Relaxed structures from a DFT study of these cases:
- an O vacancy near the interface of monoclinic HfO2(001) on amorphous SiO2
- an O vacancy with added 2 H near the interface of monoclinic HfO2(001) on amorphous SiO2

They can include metastable forms and reference structures, such as a clean host or a free molecule. Learned potentials proposed many of the starting structures, and made any amorphous part.

A periodic cell (H2Hf50O177Si39, charge +4), relaxed in r2SCAN:
268
Lattice="11.4649 0 0 0.1224 11.5557 0 0 0 26.6217" pbc="T T T"
O 0.611 4.001 0.01
O 10.463 1.818 0.079
O 6.365 4.196 0.136
O 7.985 8.732 0.076
O 1.152 6.669 0.254
O 9.759 5.337 0.443
O 7.375 0.337 0.61
O 0.529 9.31 0.609
O 5.34 7.035 0.73
Hf 5.665 11.392 0.81
Hf 3.422 6.692 0.993
Hf 9.924 9.068 1.097
Hf 0.637 2.205 1.25
Hf 8.008 4.524 1.263
Hf 9.088 0.765 1.406
Hf 2.345 10.125 1.446
Hf 4.886 3.203 1.509
Hf 0.14 5.535 1.639
Hf 6.789 7.904 1.645
O 1.306 0.419 1.687
O 3.674 4.803 1.695
O 8.401 2.714 1.793
O 5.981 9.703 1.908
O 10.6 7.333 1.974
O 5.582 1.463 2.415
O 7.782 6.151 2.419
O 10.144 10.681 2.388
O 0.889 3.742 2.542
O 3.25 8.395 2.452
O 3.96 11.031 2.464
O 10.79 1.714 2.696
O 6.369 4.005 2.718
O 8.593 8.657 2.738
O 1.776 6.221 2.764
O 3.471 2.742 2.997
O 10.251 5.065 3.157
O 1.283 9.788 3.212
O 8.152 0.544 3.267
O 5.864 7.542 3.449
Hf 7.18 2.275 3.749
Hf 2.635 4.561 3.718
Hf 9.506 6.981 3.748
Hf 4.854 9.339 3.689
Hf 0.355 11.554 3.693
Hf 3.99 1.025 4.026
Hf 1.798 7.943 4.12
Hf 10.865 3.35 4.217
Hf 6.332 5.68 4.215
Hf 8.654 10.287 4.156
O 1.972 0.748 4.37
O 4.352 5.276 4.442
O 8.889 2.998 4.523
O 11.263 7.531 4.524
O 6.649 9.997 4.459
O 5.885 1.306 5.034
O 10.572 10.575 5.026
O 1.34 3.635 5.079
O 8.242 5.933 5.097
O 3.674 8.245 5.087
O 4.356 10.742 5.223
O 11.197 1.48 5.313
O 6.634 3.777 5.347
O 2.099 6.079 5.369
O 8.993 8.394 5.366
O 3.615 2.119 5.783
O 10.519 4.414 5.929
O 1.383 8.991 5.853
O 8.285 11.298 5.925
O 5.967 6.593 6.014
Hf 1.626 1.739 6.309
Hf 6.277 10.954 6.311
Hf 8.496 4.055 6.391
Hf 3.936 6.346 6.392
Hf 10.882 8.614 6.368
Hf 5.338 2.753 6.744
Hf 3.121 9.65 6.741
Hf 9.925 0.42 6.752
Hf 0.806 5.073 6.824
Hf 7.721 7.35 6.829
O 2.195 11.46 7.019
O 9.013 2.249 7.138
O 4.412 4.545 7.14
O 6.743 9.125 7.087
O 11.364 6.869 7.228
O 6.226 1.038 7.647
O 10.91 10.265 7.624
O 1.678 3.34 7.69
O 4.026 7.948 7.725
O 8.6 5.643 7.765
O 0.129 1.277 7.937
O 4.789 10.515 7.88
O 7.032 3.615 7.987
O 2.47 5.903 8.023
O 9.375 8.182 8.023
O 8.856 0.081 8.514
O 4.262 2.412 8.492
O 2.02 9.289 8.462
O 11.183 4.706 8.605
O 6.685 7.028 8.664
Hf 7.942 1.876 8.943
Hf 1.12 11.113 8.899
Hf 3.353 4.211 9.006
Hf 5.686 8.807 8.955
Hf 10.254 6.515 9.106
Hf 4.719 0.594 9.305
Hf 0.179 2.893 9.406
Hf 9.404 9.82 9.391
Hf 7.126 5.208 9.487
Hf 2.515 7.556 9.483
O 2.73 0.245 9.666
O 7.41 9.53 9.721
O 9.662 2.438 9.882
O 5.124 4.871 9.872
O 0.557 7.088 9.925
O 11.293 10.14 10.195
O 6.615 0.851 10.251
O 2.053 3.185 10.3
O 9.01 5.373 10.403
O 4.464 7.74 10.371
O 5.154 10.245 10.493
O 0.491 1 10.551
O 7.367 3.301 10.55
O 2.866 5.614 10.638
O 9.719 7.932 10.721
O 4.341 1.638 11.055
O 2.143 8.842 11.088
O 8.998 10.959 11.131
O 11.283 3.869 11.268
O 6.752 6.118 11.521
Hf 2.338 1.224 11.559
Hf 9.248 3.634 11.644
Hf 7.085 10.472 11.617
Hf 4.737 5.912 11.665
Hf 0.142 8.249 11.731
Hf 6.155 2.201 11.822
Hf 3.89 9.473 11.909
Hf 10.783 11.547 11.857
Hf 1.58 4.604 12.071
O 3.047 11.142 12.337
O 7.55 8.773 12.38
O 5.039 3.866 12.504
Hf 8.439 7.05 12.454
O 1.499 6.875 12.574
O 11.024 9.834 12.704
O 9.667 1.665 12.801
O 7.243 0.67 12.88
O 2.578 2.902 12.87
O 4.039 7.702 12.99
O 7.637 3.071 13.069
O 9.381 4.948 13.149
O 5.477 10.521 13.078
O 0.74 0.671 13.156
O 10.518 7.077 13.176
O 3.315 5.393 13.293
O 4.807 1.602 13.612
Si 4.033 3.12 13.584
Si 2.745 6.89 13.61
Si 8.281 1.7 13.67
O 0.497 4.783 13.677
Si 10.625 5.607 13.993
Si 5.06 0.048 14.258
O 1.625 9.843 14.276
O 8.149 7.004 14.422
Si 0.875 11.319 14.494
O 10.815 11.062 15.041
O 3.965 3.548 15.095
O 2.314 7.417 15.076
O 3.95 11.033 15.087
O 8.244 1.653 15.288
O 6.172 0.232 15.399
Si 1.618 8.811 15.546
O 10.514 5.481 15.607
O 8.952 9.203 15.681
O 1.566 0.424 15.753
Si 8.269 7.718 15.856
O 11.525 8.668 15.942
Si 10.387 9.84 16.037
Si 6.937 1.356 16.26
Si 2.944 11.115 16.335
O 6.056 2.715 16.473
Si 4.673 3.574 16.54
O 6.796 7.8 16.496
O 2.46 9.595 16.705
O 4.835 5.138 16.899
O 9.103 6.964 17.052
Si 10.343 5.943 17.153
O 10.401 10.451 17.527
O 3.493 0.279 17.61
O 3.597 2.934 17.555
O 7.26 0.725 17.715
O 0.209 6.699 17.698
O 4.622 7.675 17.796
Si 6.15 8.239 17.895
Si 4.227 6.116 18.044
O 6.423 9.819 17.995
O 2.641 5.977 18.213
O 10.107 4.767 18.301
Si 3.21 1.652 18.427
O 1.655 1.654 18.843
Si 7.145 11.042 18.755
Si 1.267 6.457 18.886
Si 10.19 10.661 19.095
O 6.728 7.567 19.286
O 4.938 5.621 19.418
O 8.599 10.698 19.405
O 10.842 0.435 19.592
O 4.148 1.701 19.739
Si 10.772 4.458 19.774
O 1.521 7.808 19.755
Si 0.489 1.536 19.943
O 0.654 5.35 19.897
O 10.918 9.457 19.924
O 11.179 2.924 20.047
O 6.096 11.352 19.955
Si 6.178 6.325 20.158
O 7.355 5.258 20.43
Si 0.869 9.028 20.538
Si 5.01 0.794 20.741
O 1.981 10.226 20.662
O 9.804 4.796 21.044
O 1.269 1.1 21.374
O 6.021 1.66 21.64
O 3.843 0.07 21.689
Si 8.34 4.931 21.661
O 5.592 6.71 21.654
Si 2.378 11.413 21.655
O 0.644 8.717 22.135
O 5.226 4.063 22.184
O 7.778 3.584 22.446
Si 6.296 2.913 22.586
Si 5.1 5.588 22.699
O 8.297 6.2 22.728
O 3.601 5.77 23.209
O 1.927 10.831 23.382
Si 0.737 9.465 23.518
O 6.077 5.676 24.037
Si 7.393 6.615 24.002
O 10.829 10.087 24.02
O 5.941 2.341 24.103
O 1.686 4.496 24.249
O 3.428 1.235 24.296
O 6.919 8.132 24.279
O 9.714 0.826 24.376
O 10.935 3.103 24.407
O 8.202 10.294 24.49
Si 3.154 5.053 24.585
O 1.263 8.459 24.643
O 10.875 5.622 24.726
Si 2.279 0.238 24.836
Si 9.651 10.839 24.836
Si 4.564 2.232 24.94
Si 0.323 4.326 25.024
Si 10.849 1.677 25.094
O 3.984 3.725 25.074
O 0.902 1.048 25.2
O 8.289 6.242 25.33
Si 7.186 9.346 25.325
Si 9.844 6.311 25.725
O 3.353 6.075 25.764
H 3.236 8.799 25.803
O 5.882 10.149 25.833
H 6.118 4.598 25.905
O 10.508 7.801 25.976
O 2.869 10.998 26.128
Si 0.877 8.101 26.181
O 4.772 1.753 26.519
O 9.865 10.779 26.451
O 2.751 8.531 26.594

A periodic cell (H2Hf50O177Si39, charge +3, net moment 1 μB), relaxed in r2SCAN:
268
Lattice="11.4649 0 0 0.1224 11.5557 0 0 0 26.6217" pbc="T T T"
O 0.532 4.03 0.009
O 10.528 1.783 0.057
O 6.097 4.135 0.126
O 1.056 6.667 0.131
O 2.854 8.508 0.102
O 7.863 8.847 0.13
O 0.556 9.285 0.495
O 7.377 0.254 0.606
O 9.68 5.286 0.577
O 5.478 6.947 0.757
Hf 5.655 11.517 0.941
Hf 3.558 6.748 1.01
Hf 9.984 9.019 1.012
Hf 0.777 2.246 1.205
Hf 7.792 4.533 1.178
Hf 9.129 0.791 1.381
Hf 4.619 3.165 1.452
Hf 2.367 10.114 1.464
Hf 0.151 5.563 1.606
O 1.235 0.346 1.687
O 8.326 2.739 1.702
Hf 6.833 7.944 1.721
O 3.615 4.859 1.758
O 5.872 9.695 1.839
O 10.64 7.352 1.983
O 5.53 1.458 2.357
O 7.781 6.129 2.443
O 10.134 10.705 2.367
O 0.939 3.764 2.539
O 3.321 8.402 2.542
O 3.934 11.061 2.526
O 10.818 1.744 2.692
O 6.294 4.023 2.694
O 8.622 8.664 2.711
O 1.751 6.295 2.759
O 8.147 0.592 3.236
O 3.592 2.855 3.243
O 1.274 9.764 3.199
O 10.379 5.134 3.254
O 5.9 7.584 3.5
Hf 0.229 0.017 3.642
Hf 7.171 2.338 3.694
Hf 2.617 4.64 3.741
Hf 9.534 6.982 3.74
Hf 4.842 9.353 3.716
Hf 3.969 1.041 4.076
Hf 1.802 7.96 4.128
Hf 8.678 10.32 4.105
Hf 10.888 3.354 4.177
Hf 6.339 5.673 4.199
O 1.959 0.775 4.374
O 4.345 5.385 4.449
O 6.661 10.056 4.406
O 8.879 3.057 4.466
O 11.266 7.575 4.539
O 5.892 1.343 5.003
O 10.573 10.582 5.008
O 1.345 3.642 5.099
O 8.253 5.945 5.104
O 3.68 8.265 5.135
O 11.183 1.483 5.312
O 6.626 3.8 5.334
O 4.369 10.751 5.258
O 2.088 6.093 5.38
O 8.985 8.412 5.357
O 3.614 2.035 5.895
O 1.385 9.003 5.876
O 8.295 11.309 5.899
O 10.525 4.375 5.958
O 5.982 6.584 6.037
Hf 1.603 1.744 6.315
Hf 6.297 10.969 6.289
Hf 8.507 4.07 6.366
Hf 3.949 6.364 6.39
Hf 10.878 8.629 6.356
Hf 9.926 0.429 6.722
Hf 5.344 2.761 6.734
Hf 0.798 5.074 6.819
Hf 7.728 7.359 6.807
Hf 3.123 9.661 6.755
O 2.165 11.456 7.024
O 8.989 2.246 7.109
O 4.388 4.539 7.12
O 6.737 9.136 7.068
O 11.348 6.87 7.221
O 6.232 1.046 7.632
O 10.906 10.282 7.622
O 1.679 3.346 7.709
O 4.029 7.958 7.75
O 8.605 5.652 7.762
O 0.118 1.293 7.94
O 4.797 10.528 7.889
O 7.035 3.632 7.976
O 2.47 5.917 8.027
O 9.375 8.197 8.025
O 8.849 0.09 8.503
O 4.31 2.442 8.53
O 2.023 9.299 8.484
O 11.189 4.719 8.62
O 6.697 7.045 8.669
Hf 7.939 1.884 8.919
Hf 5.689 8.816 8.947
Hf 1.113 11.121 8.892
Hf 3.351 4.219 8.998
Hf 10.253 6.525 9.096
Hf 4.722 0.602 9.293
Hf 0.182 2.902 9.401
Hf 9.402 9.838 9.374
Hf 7.129 5.218 9.464
Hf 2.518 7.559 9.477
O 2.727 0.265 9.657
O 7.412 9.54 9.718
O 9.658 2.452 9.867
O 5.125 4.901 9.86
O 0.554 7.103 9.92
O 6.617 0.856 10.24
O 11.287 10.142 10.194
O 2.056 3.189 10.308
O 9.005 5.379 10.4
O 4.466 7.747 10.382
O 7.36 3.307 10.538
O 5.155 10.248 10.495
O 0.488 1.004 10.552
O 2.863 5.616 10.638
O 9.716 7.926 10.733
O 4.342 1.62 11.069
O 2.139 8.84 11.099
O 8.995 10.966 11.129
O 11.28 3.871 11.271
O 6.753 6.126 11.529
Hf 2.34 1.222 11.553
Hf 9.242 3.642 11.625
Hf 7.084 10.473 11.608
Hf 4.742 5.922 11.653
Hf 0.139 8.248 11.728
Hf 6.154 2.204 11.806
Hf 10.781 11.546 11.85
Hf 3.888 9.47 11.904
Hf 1.581 4.601 12.064
O 3.036 11.138 12.338
Hf 8.441 7.054 12.445
O 7.553 8.779 12.386
O 5.036 3.864 12.492
O 1.495 6.87 12.571
O 11.021 9.834 12.705
O 9.664 1.664 12.796
O 7.236 0.672 12.874
O 2.575 2.898 12.871
O 4.034 7.707 12.998
O 7.634 3.075 13.058
O 9.38 4.946 13.141
O 5.472 10.519 13.078
O 0.726 0.663 13.165
O 10.519 7.076 13.191
O 3.317 5.391 13.287
O 4.808 1.605 13.618
Si 4.033 3.12 13.573
Si 2.742 6.886 13.604
Si 8.276 1.703 13.656
O 0.501 4.781 13.68
Si 10.623 5.596 13.991
Si 5.054 0.049 14.251
O 1.614 9.828 14.279
O 8.145 6.996 14.425
Si 0.858 11.301 14.493
O 3.964 3.553 15.086
O 2.308 7.4 15.075
O 3.941 11.042 15.086
O 10.803 11.039 15.054
O 8.234 1.657 15.277
O 6.169 0.221 15.394
Si 1.614 8.794 15.546
O 10.496 5.441 15.606
O 8.946 9.181 15.707
O 1.546 0.404 15.757
Si 8.269 7.692 15.864
O 11.524 8.649 15.957
Si 10.383 9.818 16.051
Si 6.931 1.349 16.247
Si 2.931 11.102 16.331
O 6.042 2.701 16.475
Si 4.658 3.559 16.534
O 6.8 7.761 16.52
O 2.464 9.577 16.699
O 4.826 5.119 16.908
O 9.109 6.938 17.059
Si 10.337 5.902 17.153
O 3.573 2.914 17.538
O 10.401 10.426 17.543
O 3.466 0.263 17.615
O 7.264 0.719 17.702
O 0.221 6.639 17.683
O 4.616 7.659 17.801
Si 6.141 8.233 17.901
O 6.413 9.816 17.963
Si 4.233 6.098 18.057
O 10.09 4.743 18.319
O 2.651 5.946 18.251
Si 3.178 1.641 18.42
Si 7.132 11.034 18.735
O 1.623 1.653 18.839
Si 1.259 6.42 18.892
Si 10.174 10.636 19.108
O 6.702 7.603 19.318
O 4.972 5.61 19.418
O 8.578 10.683 19.4
O 10.828 0.409 19.605
O 4.115 1.693 19.732
O 1.487 7.784 19.743
Si 10.753 4.435 19.797
O 0.641 5.32 19.906
O 10.88 9.427 19.948
O 6.072 11.342 19.923
Si 0.473 1.514 19.957
O 11.153 2.897 20.07
Si 6.17 6.351 20.189
O 7.376 5.329 20.484
Si 0.838 8.991 20.55
Si 4.975 0.767 20.72
O 1.94 10.195 20.655
O 9.795 4.781 21.073
O 1.265 1.071 21.373
O 5.977 1.632 21.626
O 3.824 0.012 21.651
Si 8.334 4.907 21.708
O 5.535 6.718 21.668
Si 2.355 11.367 21.664
O 5.193 4.062 22.102
O 0.638 8.656 22.14
O 7.741 3.534 22.406
Si 6.243 2.906 22.546
Si 5.023 5.564 22.673
O 8.28 6.087 22.868
O 3.532 5.736 23.199
O 1.936 10.774 23.359
Si 0.752 9.402 23.527
O 5.96 5.607 24.034
O 10.841 10.03 24.012
O 5.885 2.38 24.065
Si 7.325 6.446 24.12
O 3.44 1.158 24.227
O 9.744 0.793 24.344
O 1.558 4.707 24.287
O 6.967 8.01 24.34
O 10.998 3.057 24.373
O 8.21 10.262 24.467
Si 3.082 5.065 24.606
O 1.326 8.414 24.63
Si 2.3 0.19 24.832
O 10.618 5.542 24.776
Si 9.677 10.81 24.818
Si 4.514 2.202 24.902
O 3.824 3.654 25.02
Si 0.214 4.364 25.041
Si 10.882 1.642 25.079
O 0.918 0.978 25.155
Si 7.256 9.272 25.299
H 4.994 9.681 25.38
O 8.054 5.946 25.513
O 5.827 10.103 25.639
O 3.416 6.039 25.803
Si 9.648 6.23 25.842
H 5.852 4.567 25.912
O 10.021 7.765 25.988
O 2.932 10.97 26.118
Si 1.339 8.154 26.221
O 4.799 1.678 26.44
O 9.865 10.776 26.426

A periodic cell (H2Hf50O177Si39, charge +2), relaxed in r2SCAN:
268
Lattice="11.4649 0 0 0.1224 11.5557 0 0 0 26.6217" pbc="T T T"
O 0.518 4.045 0.029
O 10.619 1.75 0.066
O 1.072 6.663 0.144
O 2.869 8.499 0.087
O 7.866 8.855 0.124
O 6.015 4.084 0.199
O 0.568 9.275 0.507
O 7.45 0.28 0.596
O 9.658 5.289 0.593
O 5.489 6.965 0.741
Hf 5.619 0.001 0.942
Hf 3.573 6.747 1.005
Hf 9.991 9.029 1.014
Hf 0.926 2.292 1.205
Hf 7.723 4.518 1.223
Hf 9.205 0.829 1.392
Hf 4.285 3.057 1.355
Hf 2.373 10.132 1.457
Hf 0.13 5.563 1.615
O 1.223 0.331 1.701
O 8.351 2.737 1.703
Hf 6.84 7.961 1.719
O 3.61 4.883 1.798
O 5.89 9.724 1.851
O 10.643 7.364 1.993
O 5.476 1.499 2.329
O 7.812 6.201 2.426
O 10.154 10.715 2.373
O 3.328 8.393 2.537
O 0.931 3.789 2.563
O 3.924 11.045 2.562
O 10.837 1.742 2.727
O 8.627 8.7 2.713
O 6.455 4.101 2.806
O 1.726 6.306 2.784
O 8.142 0.599 3.226
O 1.283 9.763 3.201
O 3.563 2.866 3.272
O 10.368 5.143 3.275
O 5.894 7.593 3.497
Hf 0.239 0.026 3.638
Hf 7.172 2.361 3.687
Hf 9.525 6.995 3.733
Hf 4.839 9.365 3.71
Hf 2.619 4.665 3.755
Hf 3.973 1.044 4.065
Hf 1.798 7.971 4.118
Hf 8.679 10.347 4.094
Hf 10.887 3.35 4.171
Hf 6.354 5.693 4.199
O 1.965 0.782 4.391
O 6.662 10.061 4.418
O 8.883 3.043 4.495
O 4.354 5.398 4.473
O 11.263 7.59 4.545
O 5.887 1.348 4.995
O 10.568 10.59 5.014
O 1.343 3.649 5.114
O 8.254 5.952 5.115
O 3.676 8.274 5.138
O 11.19 1.488 5.336
O 4.37 10.756 5.271
O 6.629 3.802 5.38
O 2.088 6.099 5.398
O 8.98 8.416 5.366
O 3.619 2.041 5.905
O 1.385 9.013 5.884
O 8.294 11.329 5.903
O 10.525 4.379 5.971
O 5.985 6.603 6.064
Hf 1.609 1.752 6.315
Hf 10.878 8.636 6.349
Hf 6.299 10.977 6.284
Hf 8.51 4.071 6.37
Hf 3.956 6.372 6.391
Hf 9.929 0.435 6.716
Hf 5.343 2.767 6.729
Hf 3.124 9.668 6.748
Hf 0.794 5.077 6.813
Hf 7.731 7.367 6.807
O 2.167 11.461 7.035
O 8.997 2.252 7.13
O 4.388 4.545 7.135
O 6.744 9.149 7.083
O 11.344 6.875 7.226
O 6.234 1.057 7.636
O 10.906 10.292 7.627
O 1.68 3.357 7.72
O 8.605 5.663 7.774
O 4.03 7.97 7.757
O 4.799 10.537 7.897
O 0.123 1.3 7.954
O 7.042 3.638 7.998
O 2.472 5.928 8.037
O 9.378 8.206 8.036
O 8.847 0.092 8.509
O 4.31 2.448 8.543
O 2.023 9.304 8.489
O 11.187 4.724 8.631
O 6.7 7.054 8.686
Hf 7.941 1.889 8.921
Hf 5.691 8.823 8.945
Hf 1.114 11.125 8.89
Hf 3.35 4.224 8.996
Hf 10.254 6.53 9.093
Hf 4.725 0.608 9.289
Hf 0.184 2.906 9.398
Hf 9.403 9.848 9.367
Hf 7.132 5.222 9.46
Hf 2.518 7.565 9.469
O 2.731 0.264 9.667
O 7.415 9.543 9.729
O 9.661 2.452 9.881
O 5.127 4.908 9.867
O 0.555 7.113 9.922
O 6.617 0.857 10.245
O 11.284 10.144 10.198
O 2.055 3.189 10.315
O 9.002 5.386 10.412
O 4.462 7.75 10.389
O 7.361 3.31 10.549
O 5.157 10.249 10.5
O 0.491 1.005 10.558
O 2.861 5.616 10.643
O 9.716 7.925 10.744
O 4.344 1.621 11.077
O 2.136 8.85 11.103
O 8.994 10.972 11.134
O 11.28 3.878 11.277
Hf 2.343 1.221 11.55
O 6.752 6.133 11.542
Hf 9.243 3.646 11.624
Hf 4.742 5.928 11.649
Hf 7.085 10.472 11.609
Hf 0.141 8.255 11.726
Hf 6.156 2.206 11.805
Hf 10.78 11.549 11.846
Hf 3.884 9.474 11.902
Hf 1.584 4.601 12.058
Hf 8.446 7.054 12.434
O 7.562 8.782 12.397
O 3.04 11.143 12.353
O 5.036 3.862 12.497
O 1.495 6.877 12.572
O 11.024 9.841 12.71
O 9.665 1.664 12.804
O 7.234 0.674 12.879
O 2.572 2.897 12.872
O 4.032 7.72 13.007
O 7.633 3.078 13.065
O 9.386 4.944 13.145
O 5.475 10.515 13.082
O 0.72 0.663 13.17
O 10.522 7.079 13.197
O 3.32 5.397 13.287
O 4.805 1.602 13.624
Si 4.031 3.115 13.569
Si 2.742 6.889 13.602
Si 8.275 1.706 13.657
O 0.511 4.787 13.684
Si 10.63 5.597 13.987
Si 5.05 0.046 14.249
O 1.61 9.822 14.282
O 8.146 6.984 14.422
Si 0.85 11.293 14.489
O 3.953 3.545 15.083
O 2.307 7.395 15.079
O 3.94 11.034 15.088
O 10.798 11.03 15.062
O 8.23 1.658 15.28
O 6.162 0.219 15.397
Si 1.611 8.787 15.547
O 10.497 5.433 15.604
O 8.942 9.168 15.71
O 1.539 0.398 15.754
Si 8.266 7.676 15.858
O 11.522 8.639 15.96
Si 10.379 9.806 16.052
Si 6.927 1.349 16.245
Si 2.924 11.098 16.326
O 6.034 2.698 16.477
Si 4.65 3.557 16.527
O 6.797 7.743 16.517
O 2.458 9.574 16.701
O 4.82 5.119 16.89
Si 10.333 5.89 17.148
O 9.102 6.922 17.059
O 3.562 2.92 17.534
O 10.395 10.41 17.545
O 3.457 0.265 17.608
O 7.265 0.719 17.699
O 0.212 6.631 17.682
O 4.608 7.66 17.785
Si 6.135 8.231 17.89
O 6.419 9.812 17.937
Si 4.229 6.098 18.039
O 2.647 5.945 18.234
O 10.092 4.723 18.309
Si 3.165 1.643 18.411
Si 7.129 11.027 18.722
O 1.609 1.654 18.825
Si 1.256 6.407 18.885
Si 10.167 10.622 19.11
O 6.682 7.614 19.316
O 4.971 5.606 19.395
O 8.571 10.675 19.396
O 10.823 0.396 19.6
O 4.104 1.692 19.719
O 1.477 7.767 19.74
Si 10.751 4.42 19.789
O 0.649 5.294 19.89
O 10.868 9.411 19.948
O 6.055 11.326 19.897
Si 0.469 1.5 19.954
O 11.142 2.881 20.072
Si 6.156 6.354 20.183
O 7.373 5.344 20.469
Si 0.829 8.974 20.55
O 1.929 10.18 20.634
Si 4.967 0.758 20.697
O 9.792 4.789 21.053
O 1.27 1.053 21.357
O 5.983 1.632 21.576
O 3.945 11.546 21.618
Si 8.331 4.915 21.693
O 5.501 6.712 21.651
Si 2.352 11.341 21.656
O 5.202 4.06 22.075
O 0.636 8.634 22.135
O 7.746 3.529 22.367
Si 6.25 2.899 22.511
Si 5.015 5.553 22.668
O 8.277 6.091 22.85
O 3.525 5.691 23.204
O 1.946 10.741 23.319
Si 0.75 9.391 23.522
O 5.902 2.35 24.015
O 5.963 5.612 24.011
O 10.842 10.043 23.981
Si 7.328 6.448 24.112
O 3.459 1.118 24.169
O 1.562 4.659 24.306
O 6.971 8.014 24.325
O 9.733 0.802 24.357
O 10.956 3.076 24.396
O 8.222 10.26 24.461
Si 3.09 5.011 24.617
O 1.31 8.406 24.633
Si 2.299 0.187 24.799
O 10.63 5.564 24.793
Si 9.686 10.815 24.817
Si 4.54 2.145 24.862
O 0.92 0.985 25.029
O 3.854 3.603 25.005
Si 10.89 1.644 25.08
Si 0.203 4.367 25.063
Si 7.261 9.272 25.292
H 4.998 9.688 25.411
O 8.052 5.947 25.495
O 5.841 10.109 25.632
O 3.433 5.982 25.813
Si 9.637 6.225 25.863
H 5.786 4.544 25.998
O 10.016 7.763 26.003
O 2.878 10.946 26.083
Si 1.347 8.149 26.229
O 4.848 1.574 26.361
O 9.897 10.762 26.417
